Relaxed point defects in BaNb8O14 (Pbam)

Each is one defect in a periodic cell, named by the atoms that it adds and removes. Nearby atoms may have rearranged, and its site needn't be the most stable one. Unless it was free, the lattice is the bulk crystal's, which may come from another functional.

N in place of one O atom (Ba4NNb32O55, charge +1), loosely relaxed in r2SCAN:
92
Lattice="9.379 0 5.9563 -9.379 0 5.9563 0 -10.283 5.9563" pbc="T T T"
O -0.005 -5.135 2.977
O -2.481 -1.836 2.979
Nb 1.097 -1.68 2.977
O -0.039 -0.033 2.976
O -2.41 -4.229 4.487
O -4.645 -2.606 4.485
O 0.046 -2.53 4.508
O 2.265 -0.89 4.455
Nb -1.174 -5.917 4.603
Nb 1.165 -4.349 4.603
Nb -3.525 -0.782 4.574
Nb 5.852 -0.781 4.573
Ba -0.005 -10.277 5.955
Nb 1.128 -6.831 5.977
O -2.419 -6.748 5.964
Ba -4.693 -5.136 5.957
Ba 4.685 -5.135 5.955
O 2.408 -3.522 5.964
Nb -1.138 -3.438 5.98
Nb -5.815 -1.68 5.953
Nb 3.564 -1.68 5.959
O -2.27 -1.607 5.958
O 7.109 -1.606 5.955
Nb -3.525 -0.782 7.341
Nb 5.854 -0.783 7.339
O -2.27 -9.387 7.429
O -0.045 -7.765 7.444
O 4.655 -7.674 7.431
O 2.442 -6.034 7.43
Nb -1.213 -5.949 7.436
Nb 1.204 -4.325 7.438
O -2.448 -4.236 7.43
O 6.969 -4.233 7.425
O -4.664 -2.596 7.434
O 4.733 -2.607 7.428
O -9.332 -2.533 7.405
O 0.036 -2.505 7.445
O 2.259 -0.883 7.429
O -7.115 -0.888 7.456
O -4.695 -10.277 8.934
O 4.685 -10.276 8.933
Nb -1.106 -8.621 8.934
O 2.476 -8.434 8.931
O -2.314 -7.011 8.933
O 7.207 -6.934 8.934
Nb -5.799 -6.819 8.933
Nb 3.603 -6.828 8.933
O -4.71 -5.132 8.933
N -0.004 -5.135 8.934
O 4.701 -5.139 8.935
Nb 5.789 -3.451 8.935
Nb -3.609 -3.445 8.934
O -7.217 -3.336 8.933
O 2.304 -3.26 8.936
O -2.485 -1.838 8.936
Nb 1.094 -1.649 8.934
O -2.269 -9.388 10.438
O 7.106 -9.382 10.412
O -0.046 -7.765 10.422
O -4.744 -7.664 10.439
O 4.656 -7.674 10.434
O -6.979 -6.037 10.443
O 2.44 -6.033 10.436
Nb -1.212 -5.945 10.429
Nb 1.202 -4.324 10.432
O -2.451 -4.235 10.438
O -4.664 -2.597 10.435
O 0.035 -2.505 10.423
O 2.26 -0.884 10.439
Nb -5.865 -9.488 10.528
Nb 3.516 -9.49 10.527
O 9.323 -7.737 10.461
Ba -0.004 -10.277 11.912
O -7.119 -8.663 11.912
O 2.261 -8.663 11.909
Nb -3.573 -8.589 11.908
Nb 5.806 -8.591 11.916
Nb 1.128 -6.832 11.888
O -2.418 -6.747 11.903
O 2.409 -3.523 11.903
Nb -1.14 -3.439 11.89
Nb -5.862 -9.49 13.292
Nb 3.515 -9.489 13.293
Nb -1.174 -5.92 13.264
Nb 1.164 -4.352 13.264
O -2.275 -9.38 13.411
O -0.056 -7.739 13.36
O 4.635 -7.665 13.383
O 2.401 -6.041 13.38
O 0.029 -10.238 14.891
Nb -1.107 -8.591 14.891
O 2.472 -8.435 14.888

N in place of one O atom (Ba8NNb64O111, charge -1), relaxed in r2SCAN:
184
Lattice="9.379 -10.283 0 9.379 10.283 0 9.379 0 11.9127" pbc="T T T"
Nb 10.498 -6.833 0.008
Ba 4.692 -5.145 0
Ba 14.065 -5.138 0
Nb 8.259 -3.451 0.01
Nb 3.568 -1.691 0
O 7.115 -1.605 0.001
O 16.494 -1.607 -0.001
Ba 9.381 0 0.003
Ba 18.757 0 0.003
Nb 5.812 1.691 0.002
Nb 15.192 1.695 0.001
Nb 8.259 6.831 -0.001
Nb 8.224 -5.924 1.429
Nb 10.536 -4.354 1.425
Nb 5.853 -0.791 1.381
Nb 15.235 -0.785 1.379
Nb 3.525 0.793 1.378
Nb 12.901 0.787 1.376
Nb 8.215 4.354 1.379
Nb 10.546 5.932 1.375
O 9.334 -7.775 1.466
O 11.823 -6.041 1.467
O 6.932 -4.242 1.467
O 4.728 -2.605 1.479
O 14.117 -2.613 1.473
O 9.423 -2.505 1.465
O 2.27 -0.889 1.484
O 11.653 -0.888 1.482
O 7.111 0.89 1.484
O 16.486 0.888 1.482
O 9.332 2.531 1.471
O 4.651 2.608 1.477
O 14.02 2.616 1.47
O 11.796 4.249 1.483
O 6.96 6.033 1.483
O 9.426 7.754 1.471
O 11.864 -8.446 2.977
Nb 12.952 -6.812 2.977
N 9.379 -5.142 2.978
O 14.075 -5.143 2.978
Nb 5.804 -3.471 2.979
Nb 15.175 -3.458 2.979
O 11.62 -3.289 2.978
O 6.894 -1.837 2.979
O 16.277 -1.835 2.98
Nb 10.478 -1.692 2.978
O 4.69 0 2.978
O 9.386 0.015 2.979
O 14.069 0 2.978
O 18.751 -0.014 2.978
Nb 8.275 1.675 2.978
Nb 17.66 1.692 2.978
O 11.86 1.835 2.977
O 7.179 3.308 2.98
O 16.517 3.289 2.978
Nb 12.962 3.457 2.978
O 9.38 5.142 2.978
O 14.061 5.143 2.979
O 11.579 6.976 2.977
Nb 10.483 8.608 2.978
O 14.03 -7.678 4.477
O 11.825 -6.041 4.489
Nb 10.533 -4.359 4.527
O 16.341 -4.249 4.474
O 14.117 -2.616 4.486
O 9.423 -2.508 4.49
O 18.805 -2.531 4.485
O 11.651 -0.888 4.475
O 21.026 -0.89 4.473
O 7.109 0.89 4.473
O 16.484 0.888 4.475
O 9.332 2.529 4.486
O 18.713 2.505 4.491
O 14.02 2.613 4.484
O 11.798 4.25 4.473
Nb 17.601 4.355 4.531
O 16.314 6.041 4.49
O 14.107 7.675 4.48
Nb 12.906 -9.492 4.576
Nb 5.854 -0.793 4.579
Nb 15.237 -0.788 4.58
Nb 12.903 0.785 4.577
Nb 8.213 4.352 4.581
Nb 10.544 5.93 4.578
Nb 8.26 -3.449 5.948
Nb 19.877 3.45 5.946
Nb 15.19 -8.591 5.956
O 16.335 -6.747 5.961
Ba 14.065 -5.138 5.956
O 11.815 -3.531 5.959
Nb 17.638 -3.451 5.96
Nb 12.945 -1.695 5.956
O 7.114 -1.605 5.958
O 16.494 -1.607 5.959
Ba 9.381 0 5.953
Ba 18.756 0 5.953
O 11.643 1.607 5.957
O 21.022 1.605 5.956
Nb 15.192 1.695 5.958
Nb 10.5 3.452 5.957
O 16.321 3.532 5.961
Ba 14.072 5.138 5.957
O 11.802 6.747 5.959
Nb 12.947 8.592 5.955
Nb 17.595 -5.929 7.342
Nb 19.923 -4.353 7.341
Nb 10.549 -4.347 7.317
Nb 15.232 -0.788 7.336
Nb 12.903 0.79 7.333
Nb 22.279 0.789 7.333
Nb 17.591 4.349 7.32
Nb 15.234 9.497 7.337
O 14.023 -7.669 7.428
O 11.796 -6.034 7.437
O 16.339 -4.249 7.442
O 14.117 -2.611 7.434
O 9.421 -2.527 7.425
O 18.802 -2.528 7.431
O 11.649 -0.891 7.44
O 21.028 -0.893 7.441
O 7.111 0.893 7.44
O 16.49 0.891 7.439
O 9.335 2.53 7.432
O 18.717 2.529 7.428
O 14.021 2.614 7.431
O 11.797 4.249 7.441
O 16.341 6.034 7.437
O 14.114 7.672 7.43
Nb 17.655 -8.6 8.94
O 16.555 -6.973 8.94
O 14.069 -5.141 8.934
O 18.757 -5.142 8.943
Nb 15.179 -3.462 8.939
O 11.582 -3.31 8.929
O 20.963 -3.308 8.939
O 16.276 -1.834 8.936
Nb 10.482 -1.684 8.929
Nb 19.861 -1.685 8.939
O 9.379 0 8.934
O 14.068 0 8.935
O 18.759 0 8.934
O 23.447 0 8.934
Nb 17.655 1.684 8.929
O 11.862 1.835 8.934
O 21.241 1.835 8.933
O 16.554 3.308 8.93
Nb 12.958 3.463 8.938
Nb 22.337 3.463 8.929
O 14.069 5.142 8.934
O 18.758 5.142 8.926
Nb 15.179 6.821 8.931
O 16.276 8.449 8.935
O 18.716 -7.756 10.444
O 21.175 -6.034 10.431
O 16.341 -4.25 10.432
O 14.114 -2.614 10.441
O 23.495 -2.614 10.437
O 18.799 -2.529 10.44
O 11.648 -0.893 10.428
O 21.026 -0.891 10.429
O 16.488 0.893 10.428
O 25.867 0.891 10.428
O 18.715 2.529 10.438
O 14.023 2.612 10.439
O 23.4 2.612 10.435
O 21.178 4.25 10.427
O 16.34 6.034 10.427
O 18.802 7.753 10.436
Nb 19.925 -4.349 10.549
Nb 15.237 -0.789 10.536
Nb 24.613 -0.79 10.535
Nb 12.902 0.787 10.532
Nb 22.284 0.789 10.533
Nb 17.593 4.352 10.528
Nb 19.921 5.928 10.526
Nb 17.587 -5.937 10.552
O 16.322 -6.752 11.91
O 21.194 -3.532 11.908
Nb 22.324 -1.695 11.911
O 11.644 1.605 11.911
O 21.022 1.607 11.91
O 16.336 3.536 11.91
Nb 19.879 3.452 11.91
O 21.181 6.748 11.908

One interstitial H atom (Ba4HNb32O56, charge +1), loosely relaxed in r2SCAN:
93
Lattice="9.379 0 5.9563 -9.379 0 5.9563 0 -10.283 5.9563" pbc="T T T"
Nb 1.122 -1.677 2.941
O -2.469 -1.856 2.962
O 0.008 -0.011 2.957
Nb -1.176 -5.948 4.537
O -2.407 -4.262 4.457
Nb 1.196 -4.344 4.527
O 0.057 -2.541 4.458
O 2.279 -0.904 4.452
Nb -3.515 -0.803 4.556
Nb 5.868 -0.799 4.551
Nb 1.133 -6.858 5.937
O -2.418 -6.752 5.936
H 0.009 -5.151 5.934
Nb -1.114 -3.453 5.936
O 2.431 -3.548 5.935
Nb -5.795 -1.699 5.935
Nb 3.576 -1.702 5.934
O -2.251 -1.637 5.936
O 7.119 -1.618 5.936
Ba 0.021 -0.01 5.935
Nb -1.173 -5.951 7.332
Nb 1.189 -4.353 7.332
Nb -3.514 -0.803 7.316
Nb 5.867 -0.799 7.32
O -2.264 -9.4 7.418
O -0.043 -7.761 7.412
O 4.651 -7.68 7.408
O 2.419 -6.039 7.414
O -2.405 -4.265 7.416
O 6.969 -4.261 7.418
O -4.637 -2.622 7.41
O 4.739 -2.622 7.411
O -9.324 -2.538 7.41
O 0.057 -2.542 7.413
O -7.103 -0.898 7.416
O 2.276 -0.901 7.418
Nb -1.107 -8.624 8.928
O 2.483 -8.445 8.907
O -2.204 -6.991 8.9
O 7.174 -6.993 8.932
Nb -5.785 -6.834 8.907
Nb 3.598 -6.835 8.923
O -4.682 -5.151 8.911
O 0.007 -5.15 8.914
O 4.696 -5.151 8.911
Nb -3.584 -3.467 8.923
Nb 5.796 -3.467 8.904
O -7.158 -3.307 8.922
O 2.219 -3.311 8.899
O -2.469 -1.856 8.911
Nb 1.122 -1.679 8.926
O -4.682 -0.01 8.906
O 0.006 -0.008 8.913
O 4.697 -0.01 8.919
O -2.26 -9.404 10.408
O 7.117 -9.402 10.41
O -0.039 -7.763 10.414
O -4.726 -7.681 10.415
O 4.654 -7.681 10.416
O -6.961 -6.038 10.412
O 2.423 -6.04 10.407
O -2.411 -4.259 10.409
O -4.64 -2.622 10.417
O 4.742 -2.622 10.417
O 0.054 -2.536 10.415
O 2.277 -0.901 10.408
Nb -5.849 -9.5 10.507
Nb 3.524 -9.504 10.503
Nb -1.166 -5.938 10.51
Nb 1.18 -4.361 10.512
O -7.111 -8.67 11.888
O 2.275 -8.686 11.889
Nb -3.569 -8.604 11.891
Nb 5.819 -8.597 11.892
O -2.417 -6.763 11.89
Nb 1.127 -6.845 11.891
Ba -4.677 -5.156 11.892
Ba 4.69 -5.148 11.893
Nb -1.111 -3.459 11.891
O 2.432 -3.539 11.889
Ba -0.004 -0.007 11.891
Nb -5.849 -9.498 13.27
Nb 3.525 -9.502 13.275
Nb -1.174 -5.946 13.278
Nb 1.185 -4.362 13.272
O -2.262 -9.401 13.372
O -0.04 -7.765 13.368
O 4.653 -7.682 13.366
O 2.425 -6.044 13.373
Nb -1.106 -8.626 14.858
O 2.483 -8.445 14.872
O 0.007 -5.15 14.867
O -0.044 -7.758 16.37

One interstitial H atom (Ba4HNb32O56, charge -1), loosely relaxed in r2SCAN:
93
Lattice="9.379 0 5.9563 -9.379 0 5.9563 0 -10.283 5.9563" pbc="T T T"
O -2.49 -1.86 2.977
Nb 1.127 -1.667 2.976
O -0.004 -0.008 2.977
O -2.414 -4.246 4.478
O -4.654 -2.612 4.478
O 0.056 -2.53 4.48
O 2.265 -0.87 4.485
Nb -1.168 -5.929 4.577
Nb 1.173 -4.355 4.576
Nb -3.52 -0.796 4.569
Nb 5.852 -0.782 4.572
Ba 4.675 -5.123 5.947
Nb 3.569 -1.679 5.947
O -2.413 -6.753 5.961
Nb 1.137 -6.833 5.975
Ba -4.701 -5.118 5.966
Nb -1.114 -3.452 5.956
O 2.424 -3.525 5.955
Nb -5.81 -1.678 5.963
O -2.269 -1.616 5.955
O 7.11 -1.616 5.955
Ba -0.007 -0.004 5.953
Ba 9.372 -0.002 5.955
Nb -1.166 -5.927 7.339
Nb 1.194 -4.37 7.348
Nb -3.527 -0.784 7.339
Nb 5.859 -0.795 7.339
O -2.274 -9.401 7.446
O -0.057 -7.762 7.423
O -2.41 -4.253 7.445
O 6.966 -4.249 7.432
O -4.637 -2.628 7.41
O 4.725 -2.612 7.432
O -9.323 -2.531 7.43
O 0.047 -2.532 7.433
O -7.117 -0.87 7.424
O 2.264 -0.888 7.433
O -4.713 -7.702 7.491
O 2.398 -6.04 7.462
Nb -1.111 -8.6 8.934
H 4.617 -8.46 8.942
O 2.368 -8.416 8.93
O -2.211 -6.983 8.935
Nb 3.695 -6.952 8.934
O 7.15 -6.988 8.934
Nb -5.789 -6.832 8.933
O 4.723 -5.164 8.932
O -4.699 -5.142 8.933
O -0.005 -5.134 8.933
Nb 5.773 -3.485 8.933
Nb -3.591 -3.447 8.934
O -7.16 -3.293 8.931
O 2.229 -3.291 8.934
O -2.474 -1.844 8.935
Nb 1.104 -1.691 8.932
O -4.794 -0.284 8.933
O -0.008 0 8.933
O 4.677 -0.016 8.932
O -2.271 -9.404 10.42
O 7.094 -9.382 10.421
O -0.056 -7.76 10.442
O 9.337 -7.757 10.44
O -4.712 -7.701 10.375
O -6.956 -6.039 10.441
O 2.398 -6.037 10.403
O -2.412 -4.252 10.423
O 0.047 -2.53 10.433
O 2.266 -0.891 10.432
Nb -5.867 -9.494 10.533
Nb 3.527 -9.446 10.484
Nb -1.165 -5.925 10.529
Nb 1.192 -4.369 10.52
O -4.637 -2.628 10.458
O 4.531 -7.486 10.749
O -7.129 -8.703 11.919
O 2.248 -8.699 11.9
Nb -3.58 -8.58 11.903
Nb 5.797 -8.579 11.919
O -2.412 -6.753 11.905
Nb 1.132 -6.827 11.889
Nb -1.113 -3.454 11.912
O 2.424 -3.525 11.91
O -4.843 -7.495 13.081
Nb -5.852 -9.45 13.333
Nb 3.51 -9.493 13.286
Nb -1.168 -5.931 13.291
Nb 1.172 -4.357 13.288
O -2.288 -9.382 13.403
O -0.041 -7.758 13.382
O 2.424 -6.041 13.38
Nb -1.09 -8.593 14.889
O 2.465 -8.448 14.889
O 0.007 -5.149 14.889
